Relaxed structures: P-6m2 GaSe(0001) on I4/mmm BaO2(110)

6 cells of GaSe(0001) on 4 of BaO2(110), with [10-10] along [001]; the film is strained by +4.6% and −5.0% in the plane and +0.1% along its normal. The learned potential PET-MAD placed the film on the substrate, for up to three pairs of terminations. DFT then relaxed up to 6 Å on each side of the interface, with the rest of the substrate held and the rest of the film rigid, and the same atoms of each slab alone.

The interface (28 Ba, 48 Ga, 56 O and 48 Se atoms), relaxed in r2SCAN+rVV10:
180
Lattice="-5.3543 4.2127 0 -6.6292 -8.4255 0 0 0 61.44" pbc="T T F"
O -8.721 -6.778 6.605
O -5.551 -5.864 6.608
Ba -7.648 -4.216 6.598
O -9.741 -2.565 6.605
O -5.406 -2.565 6.605
O -6.571 -1.651 6.608
O -2.237 -1.651 6.608
Ba -8.668 -0.004 6.598
Ba -4.334 -0.003 6.598
O -6.426 1.648 6.605
O -3.257 2.562 6.608
Ba -5.354 4.209 6.598
O -11.399 -4.671 9.209
O -7.065 -4.671 9.209
O -8.232 -3.755 9.215
O -3.898 -3.755 9.215
Ba -10.327 -2.11 9.243
Ba -5.992 -2.11 9.243
O -8.085 -0.458 9.209
O -3.75 -0.458 9.209
O -4.918 0.458 9.215
O -0.583 0.458 9.215
Ba -7.012 2.102 9.243
Ba -2.678 2.102 9.243
O -5.557 -5.859 11.926
Ba -7.649 -4.213 11.926
Ba -3.315 -4.213 11.926
O -9.741 -2.567 11.926
O -5.406 -2.567 11.926
O -6.577 -1.646 11.926
O -2.243 -1.646 11.926
Ba -4.334 0 11.926
Ba 0 0 11.926
O -6.426 1.646 11.926
O -2.092 1.646 11.926
O -3.263 2.567 11.926
Ba -4.972 -6.319 14.606
O -7.064 -4.673 14.606
O -8.235 -3.752 14.606
O -3.9 -3.752 14.606
Ba -5.992 -2.106 14.606
Ba -1.657 -2.106 14.606
O -8.083 -0.461 14.606
O -3.749 -0.461 14.606
O -4.92 0.461 14.606
O -0.586 0.461 14.606
Ba -2.677 2.106 14.606
O -4.769 3.752 14.606
O -5.557 -5.859 17.286
Ba -7.649 -4.213 17.286
Ba -3.315 -4.213 17.286
O -9.741 -2.567 17.286
O -5.406 -2.567 17.286
O -6.577 -1.646 17.286
O -2.243 -1.646 17.286
Ba -4.334 0 17.286
Ba 0 0 17.286
O -6.426 1.646 17.286
O -2.092 1.646 17.286
O -3.263 2.567 17.286
O -7.212 -7.964 19.971
Ba -4.969 -6.316 19.981
O -7.069 -4.665 19.976
O -8.234 -3.754 19.972
O -3.901 -3.752 19.991
Ba -5.99 -2.103 19.979
Ba -1.659 -2.108 19.98
O -8.091 -0.451 19.992
O -3.759 -0.454 19.991
O -4.919 0.463 19.989
Ba -2.678 2.104 19.981
O -4.776 3.758 19.976
O -5.574 -5.856 22.587
O -9.897 -5.841 22.588
Ba -7.662 -4.199 22.607
Ba -3.338 -4.189 22.638
O -9.756 -2.537 22.646
O -6.594 -1.643 22.561
O -2.247 -1.626 22.563
Ba -4.361 0.018 22.636
Ba -0.013 0.011 22.606
O -2.121 1.657 22.644
O -5.427 -2.538 22.672
O -6.458 1.66 22.67
Se -2.517 -2.05 25.939
Se -6.293 -1.339 25.938
Se -6.93 -7.663 26.015
Se -4.719 -4.854 25.967
Se -8.504 -4.154 26.012
Se -4.083 1.462 25.971
Ga -8.684 -6.303 27.145
Ga -6.44 -3.463 27.133
Ga -10.236 -2.767 27.145
Ga -4.254 -0.693 27.132
Ga -8.02 0.029 27.132
Ga -5.842 2.807 27.134
Ga -8.665 -6.303 29.575
Ga -6.45 -3.489 29.568
Ga -10.233 -2.787 29.575
Ga -4.244 -0.685 29.566
Ga -8.024 0.019 29.566
Ga -5.819 2.823 29.568
Se -6.924 -7.668 30.724
Se -4.715 -4.86 30.724
Se -8.497 -4.158 30.724
Se -2.505 -2.052 30.724
Se -6.287 -1.349 30.724
Se -4.077 1.459 30.724
Se -8.681 -6.281 34.002
Se -6.471 -3.472 34.002
Se -10.253 -2.77 34.002
Se -4.261 -0.664 34.002
Se -8.043 0.038 34.002
Se -5.834 2.847 34.002
Ga -6.643 -5.611 35.159
Ga -10.425 -4.909 35.159
Ga -4.433 -2.803 35.159
Ga -8.215 -2.101 35.159
Ga -2.223 0.006 35.159
Ga -6.005 0.708 35.159
Ga -6.641 -5.614 37.59
Ga -10.423 -4.912 37.59
Ga -4.432 -2.805 37.59
Ga -8.214 -2.103 37.59
Ga -2.222 0.003 37.59
Ga -6.004 0.705 37.59
Se -8.68 -6.284 38.749
Se -6.471 -3.475 38.749
Se -10.253 -2.773 38.749
Se -4.261 -0.667 38.749
Se -8.043 0.035 38.749
Se -5.833 2.844 38.749
Se -6.923 -7.665 42.026
Se -4.713 -4.857 42.026
Se -8.495 -4.154 42.026
Se -2.504 -2.048 42.026
Se -6.286 -1.346 42.026
Se -4.076 1.463 42.026
Ga -8.664 -6.296 43.182
Ga -6.454 -3.487 43.182
Ga -10.236 -2.785 43.182
Ga -4.245 -0.679 43.182
Ga -8.027 0.023 43.182
Ga -5.817 2.832 43.182
Ga -8.664 -6.299 45.613
Ga -6.455 -3.49 45.613
Ga -10.237 -2.788 45.613
Ga -4.245 -0.682 45.613
Ga -8.027 0.02 45.613
Ga -5.817 2.829 45.613
Se -6.924 -7.668 46.772
Se -4.715 -4.86 46.772
Se -8.497 -4.158 46.772
Se -2.505 -2.052 46.772
Se -6.287 -1.349 46.772
Se -4.077 1.459 46.772
Se -8.681 -6.281 50.05
Se -6.471 -3.472 50.05
Se -10.253 -2.77 50.05
Se -4.261 -0.664 50.05
Se -8.043 0.038 50.05
Se -5.834 2.847 50.05
Ga -6.639 -5.614 51.208
Ga -10.421 -4.912 51.208
Ga -4.429 -2.805 51.208
Ga -8.211 -2.103 51.208
Ga -2.22 0.003 51.208
Ga -6.002 0.705 51.208
Ga -6.637 -5.617 53.645
Ga -10.419 -4.915 53.645
Ga -4.427 -2.808 53.645
Ga -8.209 -2.106 53.645
Ga -2.218 0 53.645
Ga -6 0.702 53.645
Se -8.677 -6.284 54.805
Se -6.468 -3.476 54.805
Se -10.25 -2.773 54.805
Se -4.258 -0.667 54.805
Se -8.04 0.035 54.805
Se -5.83 2.844 54.805

The strained slab of P-6m2 GaSe(0001) alone (48 Ga and 48 Se atoms), relaxed in r2SCAN+rVV10:
96
Lattice="-5.3543 4.2127 0 -6.6292 -8.4255 0 0 0 43.2" pbc="T T F"
Se -6.925 -7.668 7.182
Se -4.719 -4.858 7.181
Se -8.499 -4.158 7.181
Se -2.509 -2.05 7.182
Se -6.29 -1.347 7.181
Se -4.08 1.463 7.183
Ga -8.667 -6.298 8.342
Ga -6.46 -3.488 8.341
Ga -10.239 -2.787 8.341
Ga -4.25 -0.679 8.342
Ga -8.033 0.021 8.341
Ga -5.823 2.83 8.342
Ga -8.668 -6.297 10.78
Ga -6.459 -3.489 10.78
Ga -10.24 -2.787 10.78
Ga -4.249 -0.681 10.78
Ga -8.031 0.022 10.779
Ga -5.821 2.83 10.78
Se -6.929 -7.665 11.938
Se -4.719 -4.857 11.938
Se -8.501 -4.155 11.938
Se -2.509 -2.048 11.938
Se -6.291 -1.346 11.938
Se -4.081 1.462 11.938
Se -8.685 -6.278 15.216
Se -6.475 -3.469 15.216
Se -10.257 -2.767 15.216
Se -4.266 -0.661 15.216
Se -8.047 0.042 15.216
Se -5.838 2.85 15.216
Ga -6.647 -5.608 16.374
Ga -10.429 -4.906 16.374
Ga -4.437 -2.8 16.374
Ga -8.219 -2.098 16.374
Ga -2.228 0.009 16.374
Ga -6.009 0.711 16.374
Ga -6.646 -5.611 18.805
Ga -10.428 -4.909 18.805
Ga -4.436 -2.802 18.805
Ga -8.218 -2.1 18.805
Ga -2.226 0.006 18.805
Ga -6.008 0.708 18.805
Se -8.684 -6.281 19.963
Se -6.475 -3.472 19.963
Se -10.257 -2.77 19.963
Se -4.265 -0.664 19.963
Se -8.047 0.038 19.963
Se -5.837 2.847 19.963
Se -6.927 -7.662 23.24
Se -4.718 -4.854 23.24
Se -8.5 -4.151 23.24
Se -2.508 -2.045 23.24
Se -6.29 -1.343 23.24
Se -4.08 1.466 23.24
Ga -8.668 -6.293 24.396
Ga -6.459 -3.484 24.396
Ga -10.241 -2.782 24.396
Ga -4.249 -0.676 24.396
Ga -8.031 0.026 24.396
Ga -5.821 2.835 24.396
Ga -8.668 -6.296 26.828
Ga -6.459 -3.487 26.828
Ga -10.241 -2.785 26.828
Ga -4.249 -0.679 26.828
Ga -8.031 0.023 26.828
Ga -5.821 2.832 26.828
Se -6.929 -7.665 27.986
Se -4.719 -4.857 27.986
Se -8.501 -4.155 27.986
Se -2.509 -2.048 27.986
Se -6.291 -1.346 27.986
Se -4.081 1.462 27.986
Se -8.685 -6.278 31.264
Se -6.475 -3.469 31.264
Se -10.257 -2.767 31.264
Se -4.266 -0.661 31.264
Se -8.047 0.042 31.264
Se -5.838 2.85 31.264
Ga -6.643 -5.611 32.422
Ga -10.425 -4.909 32.422
Ga -4.433 -2.802 32.422
Ga -8.215 -2.1 32.422
Ga -2.224 0.006 32.422
Ga -6.006 0.708 32.422
Ga -6.641 -5.614 34.86
Ga -10.423 -4.912 34.86
Ga -4.431 -2.805 34.86
Ga -8.213 -2.103 34.86
Ga -2.222 0.003 34.86
Ga -6.004 0.706 34.86
Se -8.682 -6.281 36.02
Se -6.472 -3.472 36.02
Se -10.254 -2.77 36.02
Se -4.262 -0.664 36.02
Se -8.044 0.038 36.02
Se -5.834 2.847 36.02

The interface (28 Ba, 48 Ga, 56 O and 48 Se atoms), relaxed in r2SCAN+rVV10:
180
Lattice="-5.3543 4.2127 0 -6.6292 -8.4255 0 0 0 61.44" pbc="T T F"
O -8.721 -6.778 6.605
O -5.551 -5.864 6.607
Ba -7.648 -4.216 6.598
O -9.741 -2.565 6.605
O -5.406 -2.565 6.605
O -6.571 -1.651 6.607
O -2.237 -1.651 6.607
Ba -8.668 -0.004 6.598
Ba -4.334 -0.003 6.598
O -6.426 1.648 6.605
O -3.257 2.562 6.607
Ba -5.354 4.209 6.598
O -11.399 -4.671 9.209
O -7.065 -4.671 9.209
O -8.232 -3.755 9.214
O -3.898 -3.755 9.214
Ba -10.327 -2.11 9.242
Ba -5.992 -2.11 9.242
O -8.085 -0.458 9.209
O -3.75 -0.458 9.209
O -4.918 0.458 9.214
O -0.583 0.458 9.214
Ba -7.012 2.102 9.242
Ba -2.678 2.102 9.242
O -5.557 -5.859 11.926
Ba -7.649 -4.213 11.926
Ba -3.315 -4.213 11.926
O -9.741 -2.567 11.926
O -5.406 -2.567 11.926
O -6.577 -1.646 11.926
O -2.243 -1.646 11.926
Ba -4.334 0 11.926
Ba 0 0 11.926
O -6.426 1.646 11.926
O -2.092 1.646 11.926
O -3.263 2.567 11.926
Ba -4.972 -6.319 14.606
O -7.064 -4.673 14.606
O -8.235 -3.752 14.606
O -3.9 -3.752 14.606
Ba -5.992 -2.106 14.606
Ba -1.657 -2.106 14.606
O -8.083 -0.461 14.606
O -3.749 -0.461 14.606
O -4.92 0.461 14.606
O -0.586 0.461 14.606
Ba -2.677 2.106 14.606
O -4.769 3.752 14.606
O -5.557 -5.859 17.286
Ba -7.649 -4.213 17.286
Ba -3.315 -4.213 17.286
O -9.741 -2.567 17.286
O -5.406 -2.567 17.286
O -6.577 -1.646 17.286
O -2.243 -1.646 17.286
Ba -4.334 0 17.286
Ba 0 0 17.286
O -6.426 1.646 17.286
O -2.092 1.646 17.286
O -3.263 2.567 17.286
Ba -9.302 -6.315 19.98
Ba -4.971 -6.32 19.978
O -11.403 -4.664 19.988
O -7.071 -4.666 19.993
O -8.232 -3.75 19.992
O -3.896 -3.75 19.972
Ba -5.992 -2.109 19.981
O -8.09 -0.455 19.977
O -3.753 -0.453 19.973
O -4.917 0.459 19.968
O -0.584 0.46 19.986
Ba -7.008 2.109 19.98
Ba -6.646 -8.404 22.63
O -5.56 -5.843 22.563
Ba -7.672 -4.194 22.641
Ba -3.327 -4.201 22.608
O -5.433 -2.557 22.645
O -6.577 -1.627 22.587
O -2.253 -1.641 22.591
Ba -4.343 0.011 22.602
O -6.44 1.671 22.639
O -3.277 2.568 22.571
O -8.736 -6.75 22.662
O -9.766 -2.549 22.668
Se -5.639 -6.159 25.939
Se -9.414 -5.45 25.944
Se -3.424 -3.349 26.014
Se -7.208 -2.65 25.966
Se -1.214 -0.542 25.984
Se -4.997 0.161 26.026
Ga -7.373 -4.801 27.137
Ga -11.139 -4.077 27.136
Ga -5.182 -1.995 27.149
Ga -8.963 -1.306 27.137
Ga -2.933 0.853 27.141
Ga -6.735 1.542 27.153
Ga -7.371 -4.793 29.57
Ga -11.151 -4.088 29.571
Ga -5.164 -1.986 29.579
Ga -8.945 -1.285 29.572
Ga -2.948 0.829 29.575
Ga -6.732 1.529 29.582
Se -5.632 -6.16 30.729
Se -9.414 -5.458 30.729
Se -3.422 -3.352 30.729
Se -7.204 -2.649 30.729
Se -1.212 -0.543 30.729
Se -4.994 0.159 30.729
Se -7.657 -6.839 34.005
Se -5.447 -4.031 34.005
Se -9.229 -3.329 34.005
Se -3.237 -1.222 34.005
Se -7.019 -0.52 34.005
Se -4.809 2.288 34.005
Ga -5.616 -6.172 35.161
Ga -9.398 -5.47 35.161
Ga -3.406 -3.364 35.161
Ga -7.188 -2.661 35.161
Ga -1.196 -0.555 35.161
Ga -4.978 0.147 35.161
Ga -5.616 -6.175 37.593
Ga -9.398 -5.473 37.593
Ga -3.406 -3.367 37.593
Ga -7.188 -2.664 37.593
Ga -1.196 -0.558 37.593
Ga -4.978 0.144 37.593
Se -7.658 -6.843 38.751
Se -5.448 -4.034 38.751
Se -9.23 -3.332 38.751
Se -3.238 -1.226 38.751
Se -7.02 -0.524 38.751
Se -4.811 2.285 38.751
Se -5.632 -6.157 42.029
Se -9.414 -5.455 42.029
Se -3.423 -3.348 42.029
Se -7.205 -2.646 42.029
Se -1.213 -0.54 42.029
Se -4.995 0.162 42.029
Ga -7.376 -4.785 43.186
Ga -11.158 -4.083 43.186
Ga -5.167 -1.977 43.186
Ga -8.948 -1.275 43.186
Ga -2.957 0.832 43.186
Ga -6.739 1.534 43.186
Ga -7.375 -4.788 45.617
Ga -11.157 -4.086 45.617
Ga -5.165 -1.98 45.617
Ga -8.947 -1.277 45.617
Ga -2.956 0.829 45.617
Ga -6.738 1.531 45.617
Se -5.632 -6.16 46.776
Se -9.414 -5.458 46.776
Se -3.422 -3.352 46.776
Se -7.204 -2.649 46.776
Se -1.212 -0.543 46.776
Se -4.994 0.159 46.776
Se -7.657 -6.839 50.053
Se -5.447 -4.031 50.053
Se -9.229 -3.329 50.053
Se -3.237 -1.222 50.053
Se -7.019 -0.52 50.053
Se -4.809 2.288 50.053
Ga -5.614 -6.173 51.211
Ga -9.396 -5.471 51.211
Ga -3.404 -3.365 51.211
Ga -7.186 -2.663 51.211
Ga -1.194 -0.556 51.211
Ga -4.976 0.146 51.211
Ga -5.616 -6.173 53.649
Ga -9.398 -5.471 53.649
Ga -3.406 -3.365 53.649
Ga -7.188 -2.662 53.649
Ga -1.196 -0.556 53.649
Ga -4.978 0.146 53.649
Se -7.656 -6.84 54.81
Se -5.446 -4.032 54.81
Se -9.228 -3.33 54.81
Se -3.236 -1.224 54.81
Se -7.018 -0.521 54.81
Se -4.809 2.287 54.81

The strained slab of P-6m2 GaSe(0001) alone (48 Ga and 48 Se atoms), relaxed in r2SCAN+rVV10:
96
Lattice="-5.3543 4.2127 0 -6.6292 -8.4255 0 0 0 43.2" pbc="T T F"
Se -5.627 -6.165 7.181
Se -9.409 -5.463 7.181
Se -3.417 -3.356 7.181
Se -7.199 -2.654 7.181
Se -1.208 -0.548 7.181
Se -4.989 0.154 7.181
Ga -7.369 -4.795 8.341
Ga -11.151 -4.093 8.341
Ga -5.159 -1.986 8.341
Ga -8.941 -1.284 8.341
Ga -2.949 0.822 8.341
Ga -6.731 1.524 8.341
Ga -7.372 -4.792 10.778
Ga -11.154 -4.09 10.778
Ga -5.162 -1.984 10.778
Ga -8.944 -1.282 10.778
Ga -2.952 0.825 10.778
Ga -6.734 1.527 10.778
Se -5.631 -6.161 11.938
Se -9.413 -5.459 11.938
Se -3.421 -3.353 11.938
Se -7.203 -2.65 11.938
Se -1.212 -0.544 11.938
Se -4.994 0.158 11.938
Se -7.656 -6.84 15.214
Se -5.446 -4.032 15.214
Se -9.228 -3.329 15.214
Se -3.237 -1.223 15.214
Se -7.019 -0.521 15.214
Se -4.809 2.287 15.214
Ga -5.615 -6.173 16.37
Ga -9.397 -5.471 16.37
Ga -3.405 -3.365 16.37
Ga -7.187 -2.662 16.37
Ga -1.196 -0.556 16.37
Ga -4.978 0.146 16.37
Ga -5.615 -6.176 18.802
Ga -9.397 -5.474 18.802
Ga -3.405 -3.368 18.802
Ga -7.187 -2.665 18.802
Ga -1.196 -0.559 18.802
Ga -4.978 0.143 18.802
Se -7.657 -6.844 19.96
Se -5.447 -4.035 19.96
Se -9.229 -3.333 19.96
Se -3.238 -1.227 19.96
Se -7.02 -0.524 19.96
Se -4.81 2.284 19.96
Se -5.631 -6.158 23.238
Se -9.414 -5.456 23.238
Se -3.422 -3.349 23.238
Se -7.204 -2.647 23.238
Se -1.212 -0.541 23.238
Se -4.994 0.161 23.238
Ga -7.375 -4.786 24.395
Ga -11.158 -4.084 24.395
Ga -5.166 -1.978 24.395
Ga -8.948 -1.276 24.395
Ga -2.956 0.831 24.395
Ga -6.738 1.533 24.395
Ga -7.374 -4.789 26.826
Ga -11.156 -4.087 26.826
Ga -5.165 -1.981 26.826
Ga -8.947 -1.278 26.826
Ga -2.955 0.828 26.826
Ga -6.737 1.53 26.826
Se -5.631 -6.161 27.985
Se -9.413 -5.459 27.985
Se -3.421 -3.353 27.985
Se -7.203 -2.65 27.985
Se -1.212 -0.544 27.985
Se -4.994 0.158 27.985
Se -7.656 -6.84 31.262
Se -5.446 -4.032 31.262
Se -9.228 -3.329 31.262
Se -3.237 -1.223 31.262
Se -7.019 -0.521 31.262
Se -4.809 2.287 31.262
Ga -5.613 -6.174 32.42
Ga -9.395 -5.472 32.42
Ga -3.404 -3.366 32.42
Ga -7.186 -2.663 32.42
Ga -1.194 -0.557 32.42
Ga -4.976 0.145 32.42
Ga -5.615 -6.174 34.858
Ga -9.397 -5.472 34.858
Ga -3.405 -3.365 34.858
Ga -7.187 -2.663 34.858
Ga -1.195 -0.557 34.858
Ga -4.977 0.145 34.858
Se -7.655 -6.841 36.019
Se -5.445 -4.033 36.019
Se -9.227 -3.331 36.019
Se -3.236 -1.224 36.019
Se -7.018 -0.522 36.019
Se -4.808 2.286 36.019
